Relaxed crystal structures

Sc3MoN4 (I-43m), relaxed in r2SCAN+rVV10:
{"group": "I-43m", "cell": {"a": 8.846}, "sites": [["Mo", "8c", 0.1105, 0.1105, 0.1105], ["Sc", "24g", 0.3738, 0.3738, 0.1246], ["N", "8c", 0.8704, 0.8704, 0.8704], ["N", "24g", 0.1231, 0.1231, 0.3704]]}

Ga3AlN4 (Pm), relaxed in LDA:
{"group": "Pm", "cell": {"a": 5.097, "b": 3.136, "c": 5.427, "beta": 90.04}, "sites": [["Ga", "1a", 0, 0, 0], ["Ga", "1a", 0.4993, 0, 0.6654], ["Ga", "1b", 0, 0.5, 0.4967], ["Al", "1b", 0.4984, 0.5, 0.1642], ["N", "1a", 0.381, 0, 0.0049], ["N", "1a", 0.8784, 0, 0.6654], ["N", "1b", 0.3791, 0.5, 0.4918], ["N", "1b", 0.868, 0.5, 0.1643]]}
